Relaxed point defects in B2Si3N6 (I-43m)

Each is one defect in a periodic cell, named by the atoms that it adds and removes. Nearby atoms may have rearranged, and its site needn't be the most stable one. Unless it was free, the lattice is the bulk crystal's, which may come from another functional.

One N vacancy (B16N47Si24, net moment 1 μB), relaxed in r2SCAN:
87
Lattice="7.8392 7.8392 0 0 -7.8392 7.8392 7.8392 0 -7.8392" pbc="T T T"
B 9.597 1.758 -6.391
B 14.026 6.187 -6.163
N 6.778 -1.062 -4.921
Si 7.815 -1.985 -3.884
Si 5.855 -0.024 -3.884
Si 9.581 0.104 -3.893
Si 7.943 1.741 -3.893
N 8.901 -1.123 -2.869
N 10.652 1.034 -2.882
N 6.716 1.062 -2.869
N 8.874 2.813 -2.882
N 6.783 -2.868 -2.822
N 4.972 -1.056 -2.822
B 10.097 2.257 -2.262
B 5.559 -2.28 -2.224
Si 11.727 -0.013 -2.028
Si 7.826 3.888 -2.028
Si 7.818 -3.937 -1.941
Si 3.902 -0.021 -1.941
B 9.496 -1.677 -1.669
B 13.983 1.65 -1.682
B 6.162 1.657 -1.669
B 9.489 6.143 -1.682
N 6.733 -4.965 -1.077
N 8.893 -2.891 -1.079
N 2.874 -1.106 -1.077
N 10.741 -1.087 -1.106
N 4.948 1.054 -1.079
N 12.747 1.056 -1.119
N 6.752 2.901 -1.106
N 8.896 4.908 -1.119
N 4.987 -2.852 -0.977
N 10.668 2.828 -1.016
Si 9.845 -3.866 -0.062
Si 3.973 2.006 -0.062
Si 5.859 -3.959 0.028
Si 3.88 -1.98 0.028
Si 11.788 -1.928 -0.019
Si 11.744 1.925 -0.006
Si 5.911 3.949 -0.019
Si 9.764 3.905 -0.006
N 5.01 -5.074 1.032
N 8.954 -4.902 0.973
N 2.765 -2.829 1.032
N 10.705 -2.817 0.995
N 2.938 1.115 0.973
N 5.023 2.865 0.995
N 12.795 -1.068 1.089
N 10.72 1.059 1.081
N 8.899 2.881 1.081
N 6.771 4.956 1.089
N 6.712 -2.965 1.154
N 4.874 -1.128 1.154
B 6.136 -1.703 1.7
B 9.494 1.655 1.669
Si 7.863 -3.99 1.958
Si 3.849 0.024 1.958
Si 11.746 -0.012 1.969
Si 7.827 3.906 1.969
B 5.638 -5.694 2.236
B 10.095 -2.262 2.232
B 2.145 -2.201 2.236
B 5.577 2.255 2.232
N 6.96 -5.235 2.757
N 8.868 -2.868 2.81
N 10.665 -1.035 2.837
N 2.605 -0.879 2.757
N 4.971 1.029 2.81
N 6.804 2.826 2.837
N 4.978 -6.853 2.867
N 0.987 -2.861 2.867
N 6.771 -1.068 2.874
N 8.919 1.08 2.908
Si 7.841 -1.974 3.881
Si 5.866 0.002 3.881
Si 9.791 -0.011 3.924
Si 7.828 1.952 3.924
N 6.801 -2.869 4.929
N 8.909 -1.104 4.926
N 4.97 -1.039 4.929
N 6.735 1.07 4.926
N 2.825 -6.834 5.017
N 1.006 -5.014 5.017
B 5.584 -2.255 5.534
B 2.26 -5.58 5.573
N 2.894 -4.945 6.76
N 5.042 -2.798 6.801
